Relaxed structures from a DFT study of MoOI2 adsorbed on Mo(110) precovered with 14.3 Si per nm²

They can include metastable forms and reference structures, such as a clean host or a free molecule. Learned potentials proposed many of the starting structures, and made any amorphous part.

A slab (I2Mo65OSi16), relaxed in rev-vdW-DF2 with the first 32 atoms held:
84
Lattice="10.9074 0 0 -3.6358 10.2836 0 0 0 25" pbc="T T F"
Mo 0 0 6
Mo 2.727 0 6
Mo 5.454 0 6
Mo 8.181 0 6
Mo -0.909 2.571 6
Mo 1.818 2.571 6
Mo 4.545 2.571 6
Mo 7.272 2.571 6
Mo -1.818 5.142 6
Mo 0.909 5.142 6
Mo 3.636 5.142 6
Mo 6.363 5.142 6
Mo -2.727 7.713 6
Mo 0 7.713 6
Mo 2.727 7.713 6
Mo 5.454 7.713 6
Mo 0.909 1.285 8.226
Mo 3.636 1.285 8.226
Mo 6.363 1.285 8.226
Mo 9.089 1.285 8.226
Mo 0 3.856 8.226
Mo 2.727 3.856 8.226
Mo 5.454 3.856 8.226
Mo 8.181 3.856 8.226
Mo -0.909 6.427 8.226
Mo 1.818 6.427 8.226
Mo 4.545 6.427 8.226
Mo 7.272 6.427 8.226
Mo -1.818 8.998 8.226
Mo 0.909 8.998 8.226
Mo 3.636 8.998 8.226
Mo 6.363 8.998 8.226
Mo 2.732 0.009 10.449
Mo 8.185 0.002 10.426
Mo 1.817 2.566 10.448
Mo 4.54 2.58 10.44
Mo 9.991 2.573 10.447
Mo 0.908 5.135 10.447
Mo 2.73 7.721 10.45
Mo 8.18 7.707 10.443
Mo -3.631 10.272 10.433
Mo 1.834 10.28 10.448
Mo 7.269 2.593 10.451
Mo -1.811 5.141 10.474
Mo 3.635 5.14 10.475
Mo 6.366 5.141 10.478
Mo -0.007 7.73 10.465
Mo 5.439 7.702 10.459
Mo 3.633 1.301 12.609
Mo 6.378 1.273 12.62
Mo 9.106 1.305 12.62
Mo 0.043 3.825 12.598
Mo 1.774 6.486 12.591
Mo -1.84 8.955 12.638
Mo 6.331 8.982 12.649
Mo 0.872 1.216 12.688
Mo 5.447 3.848 12.677
Mo 4.471 6.396 12.727
Mo 7.274 6.36 12.656
Mo 3.632 9.002 12.7
Mo 0.914 9.05 12.718
Mo 2.724 3.858 12.774
Mo 8.231 3.875 12.801
Mo -0.926 6.452 12.763
Si 5.87 7.481 14.542
Si 6.966 2.672 14.6
Si -0.822 10.249 14.643
Si 7.957 0.187 14.705
Si 0.994 5.032 14.689
Si 1.892 2.272 14.778
Si 4.258 2.921 14.838
Si 0.663 7.464 14.818
Si 2.984 7.739 14.782
Si -3.298 9.422 14.826
Si 5.165 0.642 14.899
Si 10.3 1.339 14.942
Si 3.349 5.377 14.852
Si 8.504 5.57 14.928
Si -0.999 3.719 14.977
Mo 6.147 5.033 15.053
Si -1.624 7.759 15.094
O 4.218 4.323 15.924
I 5.774 7.132 17.127
I 7.121 3.331 17.232

A slab (I2Mo65OSi16), relaxed in rev-vdW-DF2 with the first 32 atoms held:
84
Lattice="10.9074 0 0 -3.6358 10.2836 0 0 0 25" pbc="T T F"
Mo 0 0 6
Mo 2.727 0 6
Mo 5.454 0 6
Mo 8.181 0 6
Mo -0.909 2.571 6
Mo 1.818 2.571 6
Mo 4.545 2.571 6
Mo 7.272 2.571 6
Mo -1.818 5.142 6
Mo 0.909 5.142 6
Mo 3.636 5.142 6
Mo 6.363 5.142 6
Mo -2.727 7.713 6
Mo 0 7.713 6
Mo 2.727 7.713 6
Mo 5.454 7.713 6
Mo 0.909 1.285 8.226
Mo 3.636 1.285 8.226
Mo 6.363 1.285 8.226
Mo 9.089 1.285 8.226
Mo 0 3.856 8.226
Mo 2.727 3.856 8.226
Mo 5.454 3.856 8.226
Mo 8.181 3.856 8.226
Mo -0.909 6.427 8.226
Mo 1.818 6.427 8.226
Mo 4.545 6.427 8.226
Mo 7.272 6.427 8.226
Mo -1.818 8.998 8.226
Mo 0.909 8.998 8.226
Mo 3.636 8.998 8.226
Mo 6.363 8.998 8.226
Mo 0 0.012 10.437
Mo 7.266 2.57 10.444
Mo 9.983 2.57 10.439
Mo 0.926 5.135 10.42
Mo 3.655 5.13 10.449
Mo 6.361 5.134 10.423
Mo -1.801 5.163 10.427
Mo 2.725 7.733 10.446
Mo 5.442 7.707 10.423
Mo 8.174 7.707 10.436
Mo 5.433 0.002 10.486
Mo 8.173 0.006 10.474
Mo 1.831 2.564 10.473
Mo 4.535 2.567 10.511
Mo -0.011 7.71 10.452
Mo -0.901 10.282 10.504
Mo 0.877 1.326 12.646
Mo 6.372 1.259 12.635
Mo -0.042 3.865 12.633
Mo 8.155 3.88 12.575
Mo 1.833 6.411 12.595
Mo 7.3 6.438 12.62
Mo 4.617 6.464 12.634
Mo 6.362 9.016 12.553
Mo 2.684 3.878 12.68
Mo 5.459 3.876 12.74
Mo -0.925 6.4 12.668
Mo 0.891 8.932 12.707
Mo -1.829 9.002 12.719
Mo 3.62 8.957 12.74
Mo 9.089 1.289 12.772
Mo 3.611 1.291 12.9
Si 3.921 4.997 14.622
Si 5.338 0.03 14.673
Si 7.555 2.685 14.704
Si 1.114 5.047 14.677
Si 6.27 7.621 14.693
Si 1.865 0.164 14.844
Si 5.152 2.524 14.786
Si -1.484 4.473 14.776
Si 6.732 10.164 14.802
Si 7.809 0.222 14.856
Si -0.262 2.35 14.873
Si 2.133 2.607 14.894
Si 1.533 7.487 14.909
Si -0.664 8.194 14.932
Si 8.508 6.646 14.961
Si 3.932 7.373 15.015
O -0.923 9.501 16.046
Mo 3.732 1.18 16.203
I 4.108 3.664 17.442
I 4.814 0.102 18.428

A slab (I2Mo65OSi16), relaxed in rev-vdW-DF2 with the first 32 atoms held:
84
Lattice="10.9074 0 0 -3.6358 10.2836 0 0 0 25" pbc="T T F"
Mo 0 0 6
Mo 2.727 0 6
Mo 5.454 0 6
Mo 8.181 0 6
Mo -0.909 2.571 6
Mo 1.818 2.571 6
Mo 4.545 2.571 6
Mo 7.272 2.571 6
Mo -1.818 5.142 6
Mo 0.909 5.142 6
Mo 3.636 5.142 6
Mo 6.363 5.142 6
Mo -2.727 7.713 6
Mo 0 7.713 6
Mo 2.727 7.713 6
Mo 5.454 7.713 6
Mo 0.909 1.285 8.226
Mo 3.636 1.285 8.226
Mo 6.363 1.285 8.226
Mo 9.089 1.285 8.226
Mo 0 3.856 8.226
Mo 2.727 3.856 8.226
Mo 5.454 3.856 8.226
Mo 8.181 3.856 8.226
Mo -0.909 6.427 8.226
Mo 1.818 6.427 8.226
Mo 4.545 6.427 8.226
Mo 7.272 6.427 8.226
Mo -1.818 8.998 8.226
Mo 0.909 8.998 8.226
Mo 3.636 8.998 8.226
Mo 6.363 8.998 8.226
Mo -0.006 0.025 10.427
Mo 7.268 2.565 10.445
Mo 9.995 2.574 10.442
Mo -1.801 5.148 10.43
Mo 0.913 5.138 10.44
Mo 3.65 5.136 10.441
Mo 6.354 5.138 10.425
Mo -2.721 7.705 10.442
Mo -0.006 7.692 10.447
Mo 2.731 7.728 10.441
Mo 5.445 7.717 10.406
Mo 2.738 0.003 10.498
Mo 5.437 0.005 10.488
Mo 8.172 0.012 10.467
Mo 1.828 2.56 10.494
Mo 4.536 2.564 10.514
Mo 8.146 3.876 12.581
Mo 1.841 6.393 12.588
Mo 7.284 6.435 12.618
Mo -1.839 9.001 12.618
Mo 6.363 9.005 12.554
Mo 0.916 1.29 12.697
Mo 6.375 1.282 12.652
Mo 9.121 1.296 12.723
Mo -0.047 3.859 12.67
Mo 2.704 3.86 12.671
Mo 5.465 3.886 12.708
Mo -0.947 6.438 12.741
Mo 4.601 6.457 12.652
Mo 0.909 8.925 12.668
Mo 3.635 8.976 12.72
Mo 3.64 1.293 13.015
Si 1.752 10.25 14.565
Si 7.322 2.708 14.689
Si 1.155 5.034 14.704
Si 3.858 5.079 14.653
Si 6.24 7.577 14.691
Si 7.92 0.278 14.788
Si 2.066 2.627 14.845
Si 9.339 4.292 14.829
Si 6.848 10.121 14.785
Si 2.011 0.029 14.876
Si -0.302 2.268 14.89
Si 4.855 2.865 14.931
Si 1.448 7.532 14.859
Si -0.834 8.046 14.877
Si 8.396 6.439 15.018
Si 3.894 7.476 15.018
O 5.059 0.082 16.182
Mo 3.522 1.27 16.357
I 3.324 3.419 18.019
I -1.494 10.136 18.242
